Relaxed structures: P63/mmc Ti(0001) on Pnma Ni2Si(001)

10 cells of Ti(0001) on 4 of Ni2Si(001), with [1-100] along [100]; the film is strained by +1.0% and −3.2% in the plane and +0.6% along its normal. The learned potential PET-MAD placed the film on the substrate, for up to three pairs of terminations. DFT then relaxed up to 6 Å on each side of the interface, with the rest of the substrate held and the rest of the film rigid, and the same atoms of each slab alone.

The interface (Ni64Si32Ti50), relaxed in r2SCAN+rVV10:
146
Lattice="0 4.9128 0 -14.7919 0 0 0 0 38.4" pbc="T T F"
Ni -13.869 4.707 7.213
Ni -10.171 4.707 7.213
Ni -6.473 4.707 7.213
Ni -2.775 4.707 7.213
Si -12.019 0.964 7.697
Si -8.322 0.964 7.697
Si -4.623 0.964 7.697
Si -0.926 0.964 7.697
Ni -12.021 3.278 8.076
Ni -8.323 3.278 8.076
Ni -4.625 3.278 8.076
Ni -0.927 3.278 8.076
Ni -13.869 1.688 8.87
Ni -10.171 1.688 8.87
Ni -6.473 1.688 8.87
Ni -2.775 1.688 8.87
Si -13.868 3.917 9.296
Si -10.17 3.917 9.296
Si -6.472 3.917 9.296
Si -2.774 3.917 9.296
Ni -12.021 0.258 9.985
Ni -8.323 0.258 9.985
Ni -4.625 0.258 9.985
Ni -0.927 0.258 9.985
Ni -12.019 2.707 10.537
Ni -8.322 2.707 10.537
Ni -4.624 2.707 10.537
Ni -0.926 2.707 10.537
Si -13.868 1.476 11.175
Si -10.17 1.476 11.175
Si -6.472 1.476 11.175
Si -2.774 1.476 11.175
Ni -13.869 4.104 11.569
Ni -10.171 4.104 11.569
Ni -6.473 4.104 11.569
Ni -2.775 4.104 11.569
Ni -12.018 0.84 12.402
Ni -8.32 0.84 12.402
Ni -4.622 0.84 12.402
Ni -0.924 0.84 12.402
Si -12.018 3.483 12.782
Si -8.32 3.483 12.782
Si -4.622 3.483 12.782
Si -0.924 3.483 12.782
Ni -13.867 2.246 13.429
Ni -10.169 2.246 13.429
Ni -6.471 2.246 13.429
Ni -2.773 2.246 13.429
Ni -13.867 4.702 14.037
Ni -10.169 4.702 14.037
Ni -6.471 4.702 14.037
Ni -2.773 4.702 14.037
Si -12.018 1.026 14.683
Si -8.32 1.026 14.683
Si -4.622 1.026 14.683
Si -0.924 1.026 14.683
Ni -11.998 3.312 15.095
Ni -8.34 3.312 15.095
Ni -4.641 3.307 15.055
Ni -0.906 3.307 15.055
Ni -13.858 1.639 15.886
Ni -10.169 1.648 15.873
Ni -6.48 1.639 15.886
Ni -2.773 1.643 15.855
Si -13.851 3.884 16.324
Si -6.487 3.884 16.324
Si -2.773 3.898 16.25
Si -10.169 3.876 16.427
Ni -12.017 0.246 16.931
Ni -8.32 0.246 16.931
Ni -4.632 0.225 16.899
Ni -0.914 0.225 16.898
Ni -4.632 2.683 17.514
Ni -0.913 2.683 17.515
Ni -11.985 2.718 17.661
Ni -8.352 2.718 17.661
Si -10.169 1.327 18.077
Si -13.879 1.406 18.139
Si -6.458 1.407 18.14
Si -2.772 1.396 18.072
Ni -2.772 4.111 18.523
Ni -13.851 4.093 18.628
Ni -6.485 4.093 18.63
Ni -10.168 4.122 18.834
Ni -12.1 0.805 19.449
Ni -8.237 0.805 19.448
Ni -4.593 0.83 19.417
Ni -0.951 0.829 19.417
Si -4.584 3.449 19.742
Si -0.96 3.45 19.743
Si -12.042 3.474 20.08
Si -8.295 3.474 20.081
Ni -10.168 1.978 20.211
Ni -2.771 2.191 20.213
Ni -13.943 2.209 20.34
Ni -6.393 2.208 20.342
Ti -2.772 4.68 21.339
Ti -14.381 4.823 21.477
Ti -5.946 4.824 21.481
Ti -11.565 0.598 21.935
Ti -8.763 0.601 21.934
Ti -4.378 2.216 22.07
Ti -1.163 2.214 22.07
Ti -10.167 3.133 22.221
Ti -12.999 2.761 22.443
Ti -7.335 2.77 22.443
Ti -4.257 4.733 23.95
Ti -1.28 4.733 23.949
Ti -13.142 4.908 24.277
Ti -7.187 4.909 24.28
Ti -2.769 2.267 24.377
Ti -10.164 4.801 24.377
Ti -14.735 2.301 24.502
Ti -11.579 2.292 24.487
Ti -8.754 2.292 24.486
Ti -5.597 2.301 24.501
Ti -14.601 0.599 26.666
Ti -11.643 0.599 26.666
Ti -8.685 0.599 26.666
Ti -5.726 0.599 26.666
Ti -2.768 0.599 26.666
Ti -13.122 3.056 26.666
Ti -10.164 3.056 26.666
Ti -7.205 3.056 26.666
Ti -4.247 3.056 26.666
Ti -1.289 3.056 26.666
Ti -14.603 2.318 29.039
Ti -11.645 2.318 29.039
Ti -8.687 2.318 29.039
Ti -5.728 2.318 29.039
Ti -2.77 2.318 29.039
Ti -13.124 4.774 29.039
Ti -10.166 4.774 29.039
Ti -7.207 4.774 29.039
Ti -4.249 4.774 29.039
Ti -1.291 4.774 29.039
Ti -14.614 0.623 31.223
Ti -11.655 0.623 31.223
Ti -8.697 0.623 31.223
Ti -5.738 0.623 31.223
Ti -2.78 0.623 31.223
Ti -13.134 3.079 31.223
Ti -10.176 3.079 31.223
Ti -7.218 3.079 31.223
Ti -4.259 3.079 31.223
Ti -1.301 3.079 31.223

The strained slab of P63/mmc Ti(0001) alone (Ti50), relaxed in r2SCAN+rVV10:
50
Lattice="0 4.9128 0 -14.7919 0 0 0 0 22.4" pbc="T T F"
Ti -8.68 0.678 6.647
Ti -2.763 0.679 6.65
Ti -13.116 3.135 6.648
Ti -14.597 0.677 6.651
Ti -11.638 0.679 6.654
Ti -5.721 0.678 6.652
Ti -10.159 3.136 6.652
Ti -7.2 3.135 6.651
Ti -4.241 3.135 6.651
Ti -1.283 3.135 6.651
Ti -14.595 2.395 8.818
Ti -11.64 2.397 8.821
Ti -8.68 2.393 8.819
Ti -5.721 2.395 8.819
Ti -2.763 2.394 8.82
Ti -13.119 4.85 8.82
Ti -10.157 4.852 8.82
Ti -7.202 4.852 8.819
Ti -4.243 4.851 8.82
Ti -1.285 4.852 8.82
Ti -14.592 0.652 11.2
Ti -11.633 0.652 11.2
Ti -8.675 0.652 11.2
Ti -5.716 0.652 11.2
Ti -2.758 0.652 11.2
Ti -13.112 3.108 11.2
Ti -10.154 3.108 11.2
Ti -7.196 3.108 11.2
Ti -4.237 3.108 11.2
Ti -1.279 3.108 11.2
Ti -14.594 2.37 13.573
Ti -11.635 2.37 13.573
Ti -8.677 2.37 13.573
Ti -5.719 2.37 13.573
Ti -2.76 2.37 13.573
Ti -13.114 4.827 13.573
Ti -10.156 4.827 13.573
Ti -7.198 4.827 13.573
Ti -4.239 4.827 13.573
Ti -1.281 4.827 13.573
Ti -14.604 0.675 15.757
Ti -11.645 0.675 15.757
Ti -8.687 0.675 15.757
Ti -5.729 0.675 15.757
Ti -2.77 0.675 15.757
Ti -13.125 3.132 15.757
Ti -10.166 3.132 15.757
Ti -7.208 3.132 15.757
Ti -4.249 3.132 15.757
Ti -1.291 3.132 15.757

The interface (Ni64Si32Ti50), relaxed in r2SCAN+rVV10:
146
Lattice="0 4.9128 0 -14.7919 0 0 0 0 38.4" pbc="T T F"
Ni -13.867 1.605 7.267
Ni -10.169 1.605 7.267
Ni -6.471 1.605 7.267
Ni -2.773 1.605 7.267
Si -13.867 3.96 7.477
Si -10.169 3.96 7.477
Si -6.471 3.96 7.477
Si -2.773 3.96 7.477
Ni -12.019 0.251 8.206
Ni -8.322 0.251 8.206
Ni -4.624 0.251 8.206
Ni -0.926 0.251 8.206
Ni -12.019 2.745 8.57
Ni -8.321 2.745 8.57
Ni -4.623 2.745 8.57
Ni -0.925 2.745 8.57
Si -13.866 1.534 9.436
Si -10.168 1.534 9.436
Si -6.47 1.534 9.436
Si -2.772 1.534 9.436
Ni -13.868 4.099 9.776
Ni -10.17 4.099 9.776
Ni -6.472 4.099 9.776
Ni -2.774 4.099 9.776
Ni -12.017 0.856 10.608
Ni -8.319 0.856 10.608
Ni -4.621 0.856 10.608
Ni -0.923 0.856 10.608
Si -12.017 3.449 10.938
Si -8.319 3.449 10.938
Si -4.621 3.449 10.938
Si -0.923 3.449 10.938
Ni -13.867 2.253 11.661
Ni -10.169 2.253 11.661
Ni -6.471 2.253 11.661
Ni -2.773 2.253 11.661
Ni -13.867 4.702 12.223
Ni -10.169 4.702 12.223
Ni -6.471 4.702 12.223
Ni -2.773 4.702 12.223
Si -12.018 1.026 12.87
Si -8.32 1.026 12.87
Si -4.622 1.026 12.87
Si -0.924 1.026 12.87
Ni -12.018 3.296 13.249
Ni -8.32 3.296 13.249
Ni -4.622 3.296 13.249
Ni -0.924 3.296 13.249
Ni -13.867 1.616 14.087
Ni -10.169 1.616 14.087
Ni -6.471 1.616 14.087
Ni -2.773 1.616 14.087
Si -13.867 3.886 14.467
Si -10.169 3.886 14.467
Si -6.471 3.886 14.467
Si -2.773 3.886 14.467
Ni -12.019 0.211 15.104
Ni -8.325 0.213 15.116
Ni -4.622 0.208 15.104
Ni -0.92 0.213 15.116
Ni -4.623 2.643 15.69
Ni -12.019 2.671 15.725
Ni -8.322 2.658 15.704
Ni -0.923 2.658 15.704
Si -13.873 1.435 16.382
Si -10.165 1.434 16.382
Si -6.475 1.443 16.398
Si -2.77 1.442 16.398
Ni -6.464 4.065 16.71
Ni -2.782 4.065 16.71
Ni -13.876 4.078 16.774
Ni -10.161 4.077 16.773
Ni -8.32 0.847 17.613
Ni -4.623 0.83 17.593
Ni -0.925 0.847 17.613
Ni -12.019 0.863 17.574
Si -8.299 3.437 17.917
Si -4.623 3.403 17.901
Si -0.946 3.438 17.917
Si -12.019 3.485 17.955
Ni -6.452 2.138 18.73
Ni -2.794 2.138 18.73
Ni -13.872 2.249 18.687
Ni -10.165 2.249 18.686
Ni -6.442 4.611 19.1
Ni -2.804 4.612 19.1
Ni -13.89 4.713 19.321
Ni -10.147 4.713 19.319
Si -12.019 0.992 19.824
Si -8.26 0.929 19.93
Si -4.623 0.875 19.937
Si -0.986 0.93 19.93
Ni -4.623 3.211 20.172
Ni -12.017 3.287 20.193
Ni -8.246 3.263 20.164
Ni -1.001 3.264 20.165
Ti -13.722 2.03 21.504
Ti -10.317 2.028 21.506
Ti -6.168 4.459 21.747
Ti -3.08 4.459 21.747
Ti -9.1 4.521 22.03
Ti -0.151 4.524 22.032
Ti -7.497 2.035 22.146
Ti -1.752 2.036 22.146
Ti -12.021 4.679 22.111
Ti -4.624 2.021 22.268
Ti -12.02 2.749 24.118
Ti -9.162 2.826 24.215
Ti -0.087 2.825 24.215
Ti -7.525 0.318 24.267
Ti -4.625 0.274 24.263
Ti -1.725 0.319 24.268
Ti -13.568 0.443 24.27
Ti -10.473 0.442 24.27
Ti -6.144 2.867 24.376
Ti -3.104 2.868 24.376
Ti -13.5 2.102 26.596
Ti -10.541 2.102 26.596
Ti -7.583 2.102 26.596
Ti -4.625 2.102 26.596
Ti -1.666 2.102 26.596
Ti -12.021 4.559 26.596
Ti -9.062 4.559 26.596
Ti -6.104 4.559 26.596
Ti -3.146 4.559 26.596
Ti -0.187 4.559 26.596
Ti -13.502 0.384 28.97
Ti -10.543 0.384 28.97
Ti -7.585 0.384 28.97
Ti -4.627 0.384 28.97
Ti -1.668 0.384 28.97
Ti -12.023 2.84 28.97
Ti -9.064 2.84 28.97
Ti -6.106 2.84 28.97
Ti -3.148 2.84 28.97
Ti -0.189 2.84 28.97
Ti -13.512 2.079 31.154
Ti -10.554 2.079 31.154
Ti -7.595 2.079 31.154
Ti -4.637 2.079 31.154
Ti -1.678 2.079 31.154
Ti -12.033 4.535 31.154
Ti -9.075 4.535 31.154
Ti -6.116 4.535 31.154
Ti -3.158 4.535 31.154
Ti -0.199 4.535 31.154

The interface (Ni64Si32Ti50), relaxed in r2SCAN+rVV10:
146
Lattice="0 4.9128 0 -14.7919 0 0 0 0 38.4" pbc="T T F"
Ni -12.018 0.114 7.232
Ni -8.32 0.114 7.232
Ni -4.622 0.114 7.232
Ni -0.924 0.114 7.232
Ni -12.019 2.608 7.691
Ni -8.321 2.608 7.691
Ni -4.623 2.608 7.691
Ni -0.925 2.608 7.691
Si -13.868 1.34 8.006
Si -10.17 1.34 8.006
Si -6.472 1.34 8.006
Si -2.774 1.34 8.006
Ni -13.867 4.005 8.551
Ni -10.169 4.005 8.551
Ni -6.471 4.005 8.551
Ni -2.774 4.005 8.551
Ni -12.019 0.775 9.485
Ni -8.321 0.775 9.485
Ni -4.623 0.775 9.485
Ni -0.925 0.775 9.485
Si -12.017 3.423 9.797
Si -8.319 3.423 9.797
Si -4.622 3.423 9.797
Si -0.923 3.423 9.797
Ni -13.867 2.183 10.448
Ni -10.169 2.183 10.448
Ni -6.471 2.183 10.448
Ni -2.773 2.183 10.448
Ni -13.869 4.636 11.037
Ni -10.171 4.636 11.037
Ni -6.473 4.636 11.037
Ni -2.775 4.636 11.037
Si -12.018 0.968 11.715
Si -8.32 0.968 11.715
Si -4.622 0.968 11.715
Si -0.924 0.968 11.715
Ni -12.019 3.257 12.078
Ni -8.321 3.257 12.078
Ni -4.623 3.257 12.078
Ni -0.925 3.257 12.078
Ni -13.867 1.616 12.908
Ni -10.169 1.616 12.908
Ni -6.471 1.616 12.908
Ni -2.773 1.616 12.908
Si -13.867 3.886 13.288
Si -10.169 3.886 13.288
Si -6.471 3.886 13.288
Si -2.773 3.886 13.288
Ni -12.018 0.21 13.935
Ni -8.32 0.21 13.935
Ni -4.622 0.21 13.935
Ni -0.924 0.21 13.935
Ni -12.018 2.667 14.543
Ni -8.32 2.667 14.543
Ni -4.622 2.667 14.543
Ni -0.924 2.667 14.543
Si -13.869 1.436 15.201
Si -10.169 1.425 15.199
Si -6.47 1.436 15.202
Si -2.773 1.424 15.197
Ni -10.169 4.077 15.543
Ni -2.773 4.061 15.542
Ni -13.884 4.075 15.554
Ni -6.454 4.076 15.555
Ni -12.03 0.865 16.437
Ni -8.308 0.866 16.44
Ni -4.622 0.857 16.425
Ni -0.924 0.857 16.427
Si -12.027 3.487 16.742
Si -8.31 3.487 16.741
Si -4.617 3.49 16.826
Si -0.927 3.49 16.826
Ni -10.169 2.269 17.404
Ni -2.772 2.268 17.442
Ni -13.891 2.266 17.454
Ni -6.445 2.267 17.453
Ni -10.168 4.746 17.937
Ni -2.772 4.726 17.909
Ni -13.88 4.729 17.973
Ni -6.456 4.73 17.973
Si -12.022 0.919 18.787
Si -8.314 0.915 18.795
Si -4.629 1.004 18.75
Si -0.915 1.002 18.752
Ni -12.009 3.202 19.016
Ni -8.325 3.198 19.014
Ni -4.624 3.304 19.241
Ni -0.917 3.302 19.244
Ni -10.171 1.616 19.905
Ni -2.773 1.662 19.899
Ni -13.855 1.627 19.982
Ni -6.476 1.627 19.983
Si -13.771 4.114 20.115
Si -10.165 4.091 20.062
Si -6.565 4.114 20.115
Si -2.77 4.253 20.065
Ti -4.412 0.441 21.739
Ti -1.112 0.44 21.729
Ti -11.713 2.902 21.784
Ti -8.603 2.901 21.779
Ti -2.76 2.76 22.084
Ti -14.589 2.877 22.135
Ti -5.722 2.878 22.128
Ti -13.031 0.461 22.172
Ti -7.277 0.458 22.18
Ti -10.155 0.404 22.262
Ti -2.758 4.631 24.15
Ti -10.155 2.239 24.243
Ti -4.246 2.078 24.308
Ti -1.276 2.078 24.31
Ti -13.039 2.162 24.301
Ti -7.269 2.167 24.299
Ti -14.669 4.623 24.293
Ti -5.639 4.619 24.296
Ti -11.689 4.548 24.394
Ti -8.626 4.549 24.396
Ti -13.114 0.399 26.637
Ti -10.156 0.399 26.637
Ti -7.197 0.399 26.637
Ti -4.239 0.399 26.637
Ti -1.281 0.399 26.637
Ti -14.593 2.855 26.637
Ti -11.635 2.855 26.637
Ti -8.677 2.855 26.637
Ti -5.718 2.855 26.637
Ti -2.76 2.855 26.637
Ti -13.116 2.118 29.011
Ti -10.158 2.118 29.011
Ti -7.199 2.118 29.011
Ti -4.241 2.118 29.011
Ti -1.283 2.118 29.011
Ti -14.595 4.574 29.011
Ti -11.637 4.574 29.011
Ti -8.679 4.574 29.011
Ti -5.72 4.574 29.011
Ti -2.762 4.574 29.011
Ti -13.126 0.423 31.195
Ti -10.168 0.423 31.195
Ti -7.21 0.423 31.195
Ti -4.251 0.423 31.195
Ti -1.293 0.423 31.195
Ti -14.606 2.879 31.195
Ti -11.647 2.879 31.195
Ti -8.689 2.879 31.195
Ti -5.73 2.879 31.195
Ti -2.772 2.879 31.195
